Relaxed structures from a DFT study of interstitial Cl at the 90° Shockley partial in Ge (Fd-3m)

They can include metastable forms and reference structures, such as a clean host or a free molecule. Learned potentials proposed many of the starting structures, and made any amorphous part.

The defect in the dipole's cell (ClGe576, charge -3), relaxed in r2SCAN:
577
Lattice="19.6782 -19.7375 0.0104 21.9969 19.7375 -0.0297 0 0 16.0607" pbc="T T T"
Ge 20.527 -16.854 0.025
Ge 22.804 -16.014 0.018
Ge 15.749 -13.571 0.022
Ge 22.708 -13.555 0.015
Ge 18.063 -12.739 0.023
Ge 24.985 -12.685 0.01
Ge 11.007 -10.316 0.015
Ge 18.022 -10.274 0.017
Ge 24.956 -10.242 0.007
Ge 20.341 -9.455 0.015
Ge 20.358 -6.996 0.016
Ge 27.277 -6.977 -0.004
Ge 15.72 -6.163 0.008
Ge 22.677 -6.174 0.014
Ge 29.588 -6.169 0.008
Ge 8.616 -6.149 0.003
Ge 15.817 -3.693 0.007
Ge 22.762 -3.718 0.018
Ge 29.643 -3.72 0.044
Ge 3.84 -2.88 0.015
Ge 18.185 -2.883 0.009
Ge 25.078 -2.892 0.018
Ge 18.492 -0.43 0.009
Ge 38.437 -0.432 0.006
Ge 20.815 0.42 -0.001
Ge 27.484 0.395 0.049
Ge 36.151 0.383 0.001
Ge 35.561 2.809 0.018
Ge 7.679 2.921 -0.008
Ge 21.137 2.87 -0.001
Ge 14.356 3.019 0.01
Ge 30.631 3.512 -0.015
Ge 23.483 3.701 0.002
Ge 37.855 3.703 0.01
Ge 16.658 3.764 -0.003
Ge 30.652 6.032 -0.012
Ge 16.724 6.201 -0.004
Ge 23.61 6.162 -0.007
Ge 32.999 6.912 -0.01
Ge 19.029 7.008 -0.008
Ge 25.954 6.969 -0.004
Ge 25.986 9.439 -0.011
Ge 19.053 9.455 -0.008
Ge 14.468 10.268 0.003
Ge 21.357 10.281 -0.014
Ge 28.321 10.25 -0.003
Ge 14.447 12.701 0.026
Ge 21.325 12.737 -0.016
Ge 28.295 12.731 -0.017
Ge 16.74 13.51 -0.019
Ge 23.63 13.562 -0.018
Ge 23.535 16.022 -0.016
Ge 18.924 16.834 -0.009
Ge 31.955 -2.944 0.092
Ge 3.535 -0.413 0.09
Ge 25.194 -0.432 0.062
Ge 1.185 0.42 0.054
Ge 7.956 0.453 0.065
Ge 13.913 0.642 0.27
Ge 32.564 -0.594 0.532
Ge 11.597 0.653 1.298
Ge 34.798 -0.63 1.752
Ge 11.042 3.007 1.834
Ge 12.192 -6.089 1.947
Ge 12.23 -3.585 1.868
Ge 28.745 -0.451 1.949
Ge 8.723 7.076 1.934
Ge 17.073 -16.859 2.037
Ge 19.361 -16.015 2.034
Ge 19.246 -13.558 2.027
Ge 26.134 -13.521 2.001
Ge 14.508 -12.805 2.027
Ge 21.546 -12.731 2.022
Ge 14.501 -10.31 2.014
Ge 21.506 -10.275 2.017
Ge 28.384 -10.239 1.98
Ge 16.836 -9.47 2.027
Ge 30.696 -9.483 1.993
Ge 9.839 -9.449 2.022
Ge 23.808 -9.438 2.017
Ge 30.691 -7.064 1.998
Ge 16.863 -6.991 2.027
Ge 23.828 -6.988 2.016
Ge 9.843 -6.94 2.006
Ge 19.204 -6.176 2.027
Ge 26.137 -6.168 2.005
Ge 5.041 -3.692 2.027
Ge 19.299 -3.71 2.031
Ge 26.215 -3.717 2.011
Ge 35.237 -3.018 2.005
Ge 21.638 -2.881 2.028
Ge 28.525 -2.908 2.04
Ge 7.36 -2.83 2.038
Ge 14.664 -2.816 1.995
Ge 17.472 0.423 2.042
Ge 39.443 0.421 2.032
Ge 4.28 2.887 2.018
Ge 17.715 2.878 2.009
Ge 24.619 2.865 2.01
Ge 34.18 3.512 2.001
Ge 20.032 3.708 2.012
Ge 27.024 3.655 2.008
Ge 6.521 3.773 1.981
Ge 13.271 3.903 1.99
Ge 34.166 6.035 1.993
Ge 27.121 6.129 2.001
Ge 20.148 6.165 2.002
Ge 13.302 6.31 2
Ge 29.495 6.895 2.016
Ge 15.613 7.04 2.002
Ge 22.468 6.996 2.002
Ge 29.512 9.405 1.997
Ge 15.617 9.467 2.007
Ge 22.504 9.457 1.998
Ge 17.912 10.283 2.001
Ge 24.826 10.277 1.996
Ge 17.878 12.724 2.002
Ge 24.803 12.744 1.993
Ge 20.166 13.555 1.996
Ge 27.123 13.576 1.993
Ge 20.071 16.004 1.996
Ge 22.35 16.845 1.995
Ge 22.075 19.31 2.023
Ge 32.981 -6.27 2.069
Ge 32.965 -3.847 2.105
Ge 15.166 -0.386 2.08
Ge 21.833 -0.42 2.051
Ge 4.697 0.437 2.096
Ge 24.148 0.431 2.061
Ge 31.708 2.739 2.075
Ge 7.105 -0.355 2.195
Ge 31.089 0.327 2.259
Ge 11.743 -0.36 3.597
Ge 11.125 -2.767 3.906
Ge 35.807 0.344 3.85
Ge 9.893 3.861 3.859
Ge 9.879 6.284 3.917
Ge 20.529 -16.854 4.042
Ge 22.804 -16.011 4.036
Ge 15.734 -13.593 4.028
Ge 22.699 -13.56 4.029
Ge 18.052 -12.755 4.032
Ge 24.984 -12.725 4.02
Ge 11.007 -10.319 4.023
Ge 18.022 -10.288 4.028
Ge 24.943 -10.282 4.019
Ge 20.342 -9.463 4.026
Ge 27.234 -9.46 3.997
Ge 13.333 -9.442 4.015
Ge 20.369 -7.001 4.025
Ge 27.234 -7.033 4.009
Ge 13.345 -6.938 3.986
Ge 29.544 -6.3 4.003
Ge 22.687 -6.167 4.023
Ge 8.682 -6.067 4.024
Ge 15.702 -6.137 4.034
Ge 29.568 -3.895 4.015
Ge 36.339 -3.769 4.043
Ge 15.772 -3.655 4.04
Ge 22.783 -3.71 4.022
Ge 8.674 -3.546 4.013
Ge 3.812 -2.888 4.028
Ge 18.159 -2.87 4.044
Ge 25.103 -2.882 4.016
Ge 3.499 -0.423 4.044
Ge 25.327 -0.426 4.006
Ge 38.212 -0.439 3.952
Ge 1.175 0.422 4.04
Ge 27.657 0.368 3.966
Ge 28.156 2.801 4.032
Ge 35.502 2.813 3.984
Ge 14.294 2.914 3.974
Ge 21.143 2.871 4.021
Ge 7.633 3.016 4.014
Ge 16.605 3.714 4.01
Ge 23.491 3.707 4.019
Ge 37.822 3.677 3.999
Ge 16.706 6.164 4.004
Ge 23.616 6.17 4.008
Ge 33.001 6.909 4.011
Ge 19.012 6.991 4.008
Ge 25.963 6.981 4.005
Ge 12.165 7.079 4.006
Ge 19.042 9.442 4.006
Ge 12.159 9.497 4.011
Ge 26.004 9.457 3.999
Ge 14.473 10.249 4.022
Ge 21.346 10.274 4.007
Ge 28.344 10.282 3.999
Ge 14.455 12.67 4.044
Ge 21.315 12.73 4.005
Ge 28.343 12.777 3.99
Ge 16.727 13.528 4.017
Ge 23.618 13.553 4.001
Ge 23.516 16.01 4.001
Ge 18.911 16.845 3.999
Ge 31.806 -3.007 4.125
Ge 18.437 -0.413 4.11
Ge 20.783 0.422 4.084
Ge 14.026 0.454 4.057
Ge 30.604 3.559 4.116
Ge 30.646 6.062 4.058
Ge 8.073 0.629 4.295
Ge 31.231 -0.647 4.58
Ge 10.375 0.644 5.337
Ge 28.942 -0.639 5.768
Ge 10.93 2.987 5.864
Ge 17.022 -16.873 6.046
Ge 19.326 -16.036 6.044
Ge 19.228 -13.574 6.043
Ge 26.131 -13.508 6.04
Ge 14.557 -12.755 6.039
Ge 21.532 -12.745 6.039
Ge 14.528 -10.277 6.02
Ge 21.494 -10.287 6.036
Ge 28.388 -10.253 5.999
Ge 9.84 -9.457 6.035
Ge 16.858 -9.454 6.034
Ge 23.796 -9.456 6.026
Ge 30.688 -9.456 6.028
Ge 9.844 -6.95 6.027
Ge 16.885 -6.983 6.029
Ge 23.813 -7.007 6.03
Ge 30.682 -7.037 6.034
Ge 19.225 -6.171 6.034
Ge 26.118 -6.198 6.019
Ge 12.188 -6.098 6.01
Ge 26.178 -3.759 6.022
Ge 5.029 -3.717 6.018
Ge 19.33 -3.709 6.032
Ge 12.211 -3.595 5.977
Ge 28.483 -3.017 5.999
Ge 21.674 -2.875 6.035
Ge 35.168 -2.91 6.022
Ge 7.327 -2.829 6.011
Ge 21.961 -0.423 6.043
Ge 34.935 -0.438 5.979
Ge 24.297 0.42 6.034
Ge 39.333 0.399 5.99
Ge 4.286 2.897 6.029
Ge 17.692 2.873 6.026
Ge 24.629 2.871 6.022
Ge 34.322 3.648 6.031
Ge 20.022 3.704 6.024
Ge 27.006 3.677 6.022
Ge 6.531 3.795 6.041
Ge 13.236 3.753 5.993
Ge 27.114 6.148 6.016
Ge 34.235 6.125 6.015
Ge 13.271 6.198 6
Ge 20.141 6.164 6.016
Ge 15.582 6.985 6.012
Ge 22.466 6.989 6.016
Ge 29.469 6.958 6.033
Ge 8.737 7.053 5.953
Ge 15.605 9.419 6.019
Ge 22.503 9.449 6.011
Ge 29.5 9.443 6.014
Ge 17.899 10.258 6.014
Ge 24.826 10.265 6.009
Ge 17.872 12.703 6.015
Ge 24.799 12.73 6.003
Ge 20.154 13.561 6.009
Ge 27.117 13.554 5.999
Ge 20.063 16.019 6.014
Ge 22.347 16.851 6.009
Ge 22.038 19.316 6.002
Ge 32.985 -6.267 6.054
Ge 32.95 -3.848 6.093
Ge 14.615 -2.819 6.072
Ge 6.828 -0.388 6.119
Ge 4.534 0.432 6.065
Ge 17.272 0.432 6.109
Ge 31.993 2.787 6.092
Ge 14.859 -0.347 6.204
Ge 32.625 0.373 6.27
Ge 10.232 -0.389 7.609
Ge 10.849 -2.802 7.912
Ge 27.936 0.34 7.881
Ge 9.894 3.847 7.905
Ge 20.522 -16.859 8.047
Ge 22.799 -16.018 8.044
Ge 22.704 -13.561 8.043
Ge 24.979 -12.692 8.039
Ge 11.013 -10.311 8.046
Ge 18.022 -10.277 8.047
Ge 24.948 -10.252 8.036
Ge 13.346 -9.462 8.03
Ge 20.344 -9.453 8.045
Ge 27.246 -9.434 8.008
Ge 13.372 -6.974 8.002
Ge 20.372 -6.99 8.045
Ge 27.262 -6.997 8.025
Ge 8.617 -6.15 8.034
Ge 15.723 -6.161 8.038
Ge 22.696 -6.162 8.042
Ge 29.567 -6.205 8.04
Ge 29.603 -3.77 8.035
Ge 36.319 -3.76 8.018
Ge 8.53 -3.671 8.021
Ge 15.82 -3.691 8.037
Ge 22.798 -3.7 8.043
Ge 3.841 -2.882 8.041
Ge 18.19 -2.88 8.039
Ge 25.129 -2.871 8.032
Ge 18.496 -0.427 8.036
Ge 25.499 -0.426 7.978
Ge 38.287 -0.431 8.033
Ge 20.824 0.42 8.021
Ge 28.213 2.808 7.986
Ge 35.521 2.783 8.043
Ge 7.68 2.919 8.023
Ge 21.145 2.871 8.029
Ge 14.352 3.023 8.043
Ge 30.626 3.593 8.026
Ge 23.495 3.702 8.03
Ge 37.822 3.684 8.036
Ge 16.653 3.769 8.031
Ge 30.655 6.086 8.019
Ge 16.721 6.205 8.028
Ge 23.613 6.163 8.024
Ge 9.869 6.27 7.962
Ge 33.009 6.92 8.024
Ge 19.026 7.011 8.024
Ge 25.958 6.968 8.028
Ge 12.165 7.05 8.004
Ge 25.989 9.438 8.021
Ge 12.16 9.473 8.014
Ge 19.05 9.458 8.023
Ge 14.473 10.235 8.023
Ge 21.354 10.285 8.017
Ge 28.322 10.253 8.03
Ge 14.453 12.656 8.034
Ge 21.322 12.741 8.013
Ge 28.296 12.731 8.015
Ge 16.721 13.533 8.012
Ge 23.629 13.562 8.011
Ge 23.535 16.021 8.011
Ge 18.901 16.846 8.019
Ge 15.737 -13.585 8.053
Ge 18.054 -12.746 8.053
Ge 31.907 -3.014 8.13
Ge 3.528 -0.416 8.102
Ge 35.925 0.319 8.091
Ge 1.174 0.415 8.054
Ge 7.959 0.452 8.095
Ge 13.905 0.646 8.305
Ge 32.39 -0.642 8.488
Ge 11.593 0.654 9.335
Ge 12.231 -3.584 9.898
Ge 11.04 3.008 9.868
Ge 26.13 -13.523 10.031
Ge 21.547 -12.73 10.05
Ge 14.505 -10.309 10.045
Ge 21.509 -10.274 10.048
Ge 28.376 -10.244 10.013
Ge 30.683 -9.481 10.035
Ge 23.81 -9.435 10.047
Ge 30.674 -7.062 10.043
Ge 23.835 -6.985 10.049
Ge 9.845 -6.94 10.037
Ge 26.144 -6.164 10.038
Ge 12.194 -6.088 9.977
Ge 26.227 -3.713 10.041
Ge 35.187 -3.012 10.047
Ge 21.66 -2.876 10.047
Ge 14.665 -2.816 10.024
Ge 34.561 -0.642 10.01
Ge 28.797 -0.471 10.022
Ge 21.919 -0.42 10.022
Ge 24.278 0.412 9.964
Ge 39.444 0.416 10.002
Ge 4.277 2.885 10.044
Ge 17.714 2.882 10.039
Ge 24.653 2.859 10.025
Ge 34.194 3.511 10.04
Ge 27.059 3.636 10.026
Ge 20.033 3.709 10.037
Ge 6.518 3.771 10.01
Ge 13.268 3.904 10.024
Ge 34.171 6.033 10.033
Ge 27.136 6.118 10.024
Ge 20.148 6.165 10.029
Ge 13.301 6.31 10.035
Ge 15.611 7.04 10.037
Ge 22.468 6.995 10.03
Ge 8.719 7.073 9.967
Ge 29.513 9.411 10.033
Ge 15.617 9.466 10.042
Ge 22.504 9.457 10.026
Ge 17.909 10.287 10.028
Ge 24.827 10.277 10.026
Ge 17.873 12.729 10.023
Ge 24.802 12.744 10.022
Ge 20.162 13.559 10.022
Ge 27.122 13.575 10.024
Ge 20.066 16.008 10.017
Ge 22.346 16.845 10.015
Ge 22.073 19.309 10.015
Ge 17.071 -16.864 10.053
Ge 19.358 -16.015 10.056
Ge 19.247 -13.559 10.054
Ge 14.511 -12.805 10.06
Ge 16.84 -9.468 10.057
Ge 9.843 -9.448 10.055
Ge 16.87 -6.987 10.055
Ge 32.987 -6.351 10.068
Ge 19.212 -6.172 10.053
Ge 32.968 -3.961 10.103
Ge 5.04 -3.692 10.056
Ge 19.314 -3.705 10.055
Ge 28.542 -2.916 10.05
Ge 7.358 -2.83 10.068
Ge 15.165 -0.386 10.107
Ge 4.69 0.435 10.114
Ge 17.471 0.426 10.065
Ge 31.717 2.764 10.076
Ge 29.502 6.906 10.058
Ge 7.1 -0.355 10.22
Ge 31.083 0.368 10.24
Ge 11.742 -0.361 11.631
Ge 11.125 -2.768 11.936
Ge 32.536 -0.616 11.925
Ge 35.988 0.346 11.853
Ge 27.583 0.407 11.947
Ge 9.89 3.863 11.891
Ge 9.878 6.286 11.95
Ge 24.991 -12.711 12.05
Ge 24.957 -10.263 12.05
Ge 13.338 -9.439 12.045
Ge 27.251 -9.427 12.03
Ge 27.266 -6.989 12.046
Ge 13.348 -6.934 12.015
Ge 8.672 -3.545 12.044
Ge 25.106 -2.886 12.045
Ge 25.277 -0.425 12.006
Ge 38.345 -0.42 11.991
Ge 1.174 0.424 12.044
Ge 35.538 2.797 12.018
Ge 14.295 2.912 12.004
Ge 21.151 2.869 12.039
Ge 7.629 3.018 12.044
Ge 16.605 3.716 12.042
Ge 23.5 3.696 12.03
Ge 37.839 3.683 12.023
Ge 16.704 6.168 12.039
Ge 23.621 6.162 12.031
Ge 33.013 6.912 12.049
Ge 19.013 6.99 12.035
Ge 25.969 6.971 12.028
Ge 12.165 7.083 12.04
Ge 19.042 9.441 12.031
Ge 12.16 9.503 12.046
Ge 26.005 9.451 12.026
Ge 21.346 10.274 12.034
Ge 28.344 10.28 12.034
Ge 21.314 12.73 12.03
Ge 28.341 12.777 12.024
Ge 16.737 13.533 12.04
Ge 23.617 13.554 12.028
Ge 23.514 16.012 12.025
Ge 18.927 16.853 12.024
Ge 20.53 -16.85 12.065
Ge 22.807 -16.006 12.063
Ge 15.748 -13.588 12.058
Ge 22.705 -13.552 12.058
Ge 18.062 -12.748 12.061
Ge 11.012 -10.317 12.057
Ge 18.028 -10.283 12.058
Ge 20.346 -9.459 12.056
Ge 20.371 -6.999 12.055
Ge 22.688 -6.166 12.053
Ge 29.576 -6.2 12.051
Ge 8.681 -6.067 12.055
Ge 15.706 -6.135 12.061
Ge 29.631 -3.761 12.054
Ge 36.35 -3.764 12.057
Ge 15.777 -3.653 12.065
Ge 22.785 -3.71 12.052
Ge 31.927 -2.978 12.082
Ge 3.809 -2.886 12.055
Ge 18.167 -2.868 12.065
Ge 3.497 -0.421 12.063
Ge 18.465 -0.413 12.113
Ge 20.823 0.417 12.063
Ge 14.028 0.452 12.086
Ge 28.183 2.816 12.077
Ge 30.662 6.052 12.093
Ge 14.476 10.254 12.06
Ge 14.463 12.675 12.078
Ge 30.649 3.544 12.153
Ge 8.064 0.63 12.325
Ge 10.369 0.643 13.366
Ge 10.928 2.985 13.894
Ge 14.535 -10.267 14.05
Ge 28.396 -10.239 14.029
Ge 12.188 -6.098 14.039
Ge 5.025 -3.713 14.049
Ge 12.213 -3.595 14.007
Ge 7.324 -2.827 14.042
Ge 28.193 -0.638 14.04
Ge 35.2 -0.43 14.011
Ge 24.238 0.424 14.049
Ge 39.442 0.416 14.02
Ge 13.236 3.749 14.022
Ge 20.027 3.698 14.046
Ge 27.114 6.145 14.045
Ge 13.273 6.194 14.029
Ge 20.144 6.16 14.042
Ge 15.581 6.993 14.049
Ge 22.469 6.983 14.041
Ge 8.74 7.064 13.984
Ge 22.503 9.446 14.038
Ge 29.502 9.43 14.047
Ge 17.904 10.253 14.042
Ge 24.826 10.263 14.036
Ge 17.88 12.694 14.036
Ge 24.797 12.73 14.031
Ge 20.161 13.557 14.039
Ge 27.115 13.557 14.03
Ge 20.072 16.013 14.035
Ge 22.354 16.852 14.038
Ge 22.105 19.324 14.042
Ge 17.045 -16.866 14.074
Ge 19.342 -16.028 14.075
Ge 19.238 -13.568 14.073
Ge 26.133 -13.501 14.07
Ge 14.574 -12.741 14.066
Ge 21.539 -12.74 14.069
Ge 21.495 -10.285 14.066
Ge 9.839 -9.458 14.066
Ge 23.797 -9.456 14.058
Ge 16.864 -9.447 14.064
Ge 30.694 -9.431 14.057
Ge 9.843 -6.95 14.058
Ge 16.884 -6.979 14.058
Ge 23.803 -7.011 14.063
Ge 30.702 -7.003 14.063
Ge 19.222 -6.169 14.062
Ge 26.106 -6.205 14.056
Ge 33.004 -6.226 14.089
Ge 26.158 -3.773 14.066
Ge 32.991 -3.8 14.108
Ge 19.323 -3.71 14.059
Ge 28.472 -3.041 14.072
Ge 21.664 -2.878 14.061
Ge 35.234 -2.906 14.057
Ge 14.619 -2.82 14.099
Ge 21.922 -0.424 14.06
Ge 4.52 0.433 14.097
Ge 17.295 0.428 14.125
Ge 32.078 2.757 14.105
Ge 4.283 2.901 14.06
Ge 17.697 2.871 14.051
Ge 24.613 2.87 14.05
Ge 26.988 3.676 14.051
Ge 34.373 3.667 14.055
Ge 6.529 3.8 14.071
Ge 34.257 6.139 14.054
Ge 29.475 6.938 14.067
Ge 15.603 9.431 14.06
Ge 6.818 -0.386 14.151
Ge 14.875 -0.349 14.227
Ge 32.904 0.353 14.215
Cl 30.178 0.271 14.37
Ge 10.228 -0.39 15.638
Ge 10.849 -2.803 15.942
Ge 9.894 3.849 15.934
Ge 27.257 -9.418 16.039
Ge 13.369 -6.976 16.033
Ge 36.351 -3.796 16.044
Ge 28.149 2.803 16.033
Ge 9.872 6.273 15.99
Ge 12.169 7.051 16.029
Ge 12.166 9.475 16.034
Ge 13.342 -9.466 16.059
Ge 8.53 -3.671 16.051
